Relaxed structures: P4/mmm FeNi(101) on Fm-3m TiC(100)

5 cells of FeNi(101) on 6 of TiC(100), with [1-2-1] along [01-3]; the film is strained by +3.9% and +0.0% in the plane and −2.1% along its normal. The learned potential PET-MAD placed the film on the substrate, for up to three pairs of terminations. DFT then relaxed up to 6 Å on each side of the interface, with the rest of the substrate held and the rest of the film rigid, and the same atoms of each slab alone.

The interface (36 C, 30 Fe, 30 Ni and 36 Ti atoms), relaxed in r2SCAN+rVV10:
132
Lattice="3.0589 6.1178 0 -6.1178 6.1178 0 0 0 35.84" pbc="T T F"
C -0.001 0 6.534
C -3.06 3.059 6.534
C -0.001 3.059 6.534
C -3.06 6.118 6.534
C -0.001 6.118 6.534
C -3.06 9.177 6.534
Ti -1.531 1.53 6.635
Ti -4.59 4.589 6.635
Ti -1.531 4.589 6.635
Ti 1.528 4.589 6.635
Ti -4.59 7.648 6.635
Ti -1.531 7.648 6.635
Ti -0.001 0.002 8.724
Ti -3.06 3.061 8.724
Ti -0.001 3.061 8.724
C -1.531 4.588 8.707
C 1.528 4.588 8.707
Ti -3.06 6.12 8.724
Ti -0.001 6.12 8.724
C -4.59 7.647 8.707
C -1.531 7.647 8.707
C 1.528 7.647 8.707
Ti -3.06 9.178 8.724
C -1.531 10.706 8.707
Ti -1.53 1.532 10.868
C 0 3.058 10.86
Ti -4.589 4.591 10.868
Ti -1.53 4.591 10.868
Ti 1.528 4.591 10.868
C -3.059 6.117 10.86
C 0 6.117 10.86
C 3.058 6.117 10.86
Ti -4.589 7.649 10.868
Ti -1.53 7.649 10.868
C -3.059 9.176 10.86
C 0 9.176 10.86
C -1.53 1.529 13.039
Ti -3.059 3.06 13.011
Ti -0.001 3.061 13.005
C -4.588 4.588 13.038
C -1.529 4.589 13.038
C 1.529 4.587 13.037
Ti -3.058 6.114 13.008
Ti 0 6.116 13.008
C -4.588 7.646 13.04
C -1.53 7.648 13.039
Ti -3.057 9.178 13.007
Ti -3.059 12.232 13.008
Ti -1.53 4.591 15.143
Ti 1.531 4.582 15.14
Ti -4.589 7.643 15.123
Ti -1.526 7.646 15.134
Ti 1.529 7.646 15.134
C 0 0.001 15.192
C 0.002 3.05 15.185
C -3.059 6.119 15.19
C 0.001 6.122 15.185
C -3.059 9.169 15.187
C 0.003 9.173 15.192
Ti -1.528 10.704 15.152
Ti 0.001 3.064 17.223
Ti -3.051 6.105 17.239
Ti 0.011 6.104 17.231
Ti 3.041 6.093 17.246
Ti -3.064 9.183 17.234
Ti -3.043 3.07 17.25
C -1.503 4.586 17.507
C 1.514 4.58 17.496
C -1.526 10.702 17.497
C -4.573 7.613 17.633
C 1.531 7.642 17.584
C -1.542 7.67 17.59
Ni -3.083 7.666 19.278
Ni -1.748 2.68 19.357
Fe -0.033 4.566 19.404
Ni -2.334 5.079 19.37
Fe -4.825 5.763 19.397
Ni 1.723 6.471 19.378
Fe -1.358 9.545 19.393
Ni -3.794 10.226 19.376
Fe 0.636 1.998 19.46
Fe -0.725 7.151 19.459
Ni 0.18 0.713 21.405
Ni -0.415 3.188 21.394
Fe -2.909 3.772 21.357
Fe 1.388 5.06 21.441
Ni -1.038 5.642 21.404
Fe -3.472 6.225 21.359
Fe 0.791 7.487 21.427
Ni -1.695 8.088 21.401
Fe -4.09 8.713 21.389
Ni -2.304 10.53 21.393
Fe -0.872 1.783 23.412
Ni 0.957 3.624 23.424
Fe -1.494 4.228 23.402
Ni -3.932 4.847 23.402
Ni 0.337 6.076 23.434
Fe -2.104 6.678 23.413
Ni -4.539 7.294 23.405
Ni -0.273 8.521 23.418
Fe -2.718 9.133 23.416
Fe -3.325 11.574 23.426
Fe 0.54 2.241 25.435
Ni -1.907 2.853 25.435
Fe -0.072 4.688 25.435
Ni -2.519 5.3 25.435
Fe -4.966 5.912 25.435
Ni 1.764 6.523 25.435
Fe -0.683 7.135 25.435
Ni -3.131 7.747 25.435
Fe -1.295 9.582 25.435
Ni -3.742 10.194 25.435
Ni 0.131 0.813 27.432
Ni -0.481 3.26 27.432
Fe -2.928 3.872 27.432
Fe 1.354 5.095 27.432
Ni -1.093 5.707 27.432
Fe -3.54 6.319 27.432
Fe 0.742 7.542 27.432
Ni -1.705 8.154 27.432
Fe -4.152 8.766 27.432
Ni -2.316 10.601 27.432
Fe -0.891 1.832 29.429
Ni 0.945 3.667 29.429
Fe -1.502 4.279 29.429
Ni -3.95 4.891 29.429
Ni 0.333 6.114 29.429
Fe -2.114 6.726 29.429
Ni -4.561 7.338 29.429
Ni -0.279 8.562 29.429
Fe -2.726 9.173 29.429
Fe -3.338 11.621 29.429

The strained slab of P4/mmm FeNi(101) alone (30 Fe and 30 Ni atoms), relaxed in r2SCAN+rVV10:
60
Lattice="3.0589 6.1178 0 -6.1178 6.1178 0 0 0 23.04" pbc="T T F"
Fe 0.564 2.027 6.487
Ni -1.856 2.65 6.519
Fe -0.048 4.474 6.487
Ni -2.468 5.097 6.519
Fe -4.942 5.698 6.487
Ni 1.814 6.32 6.519
Fe -0.66 6.921 6.487
Ni -3.08 7.544 6.519
Fe -1.272 9.369 6.487
Ni -3.692 9.991 6.519
Ni 0.241 0.659 8.479
Ni -0.371 3.106 8.479
Fe -2.823 3.706 8.495
Fe 1.459 4.93 8.495
Ni -0.982 5.553 8.479
Fe -3.435 6.153 8.495
Fe 0.848 7.377 8.495
Ni -1.594 8 8.479
Fe -4.047 8.6 8.495
Ni -2.206 10.447 8.479
Fe -0.832 1.699 10.496
Ni 1.003 3.532 10.509
Fe -1.444 4.146 10.496
Ni -3.891 4.756 10.509
Ni 0.391 5.979 10.509
Fe -2.056 6.593 10.496
Ni -4.503 7.203 10.509
Ni -0.22 8.427 10.509
Fe -2.668 9.04 10.496
Fe -3.28 11.487 10.496
Fe 0.585 2.134 12.519
Ni -1.862 2.746 12.519
Fe -0.027 4.581 12.519
Ni -2.474 5.193 12.519
Fe -4.921 5.805 12.519
Ni 1.809 6.417 12.519
Fe -0.638 7.028 12.519
Ni -3.086 7.64 12.519
Fe -1.25 9.475 12.519
Ni -3.697 10.087 12.519
Ni 0.176 0.706 14.516
Ni -0.436 3.153 14.516
Fe -2.883 3.765 14.516
Fe 1.399 4.989 14.516
Ni -1.048 5.6 14.516
Fe -3.495 6.212 14.516
Fe 0.787 7.436 14.516
Ni -1.66 8.047 14.516
Fe -4.107 8.659 14.516
Ni -2.271 10.495 14.516
Fe -0.846 1.725 16.513
Ni 0.99 3.561 16.513
Fe -1.457 4.172 16.513
Ni -3.905 4.784 16.513
Ni 0.378 6.008 16.513
Fe -2.069 6.62 16.513
Ni -4.516 7.231 16.513
Ni -0.234 8.455 16.513
Fe -2.681 9.067 16.513
Fe -3.293 11.514 16.513
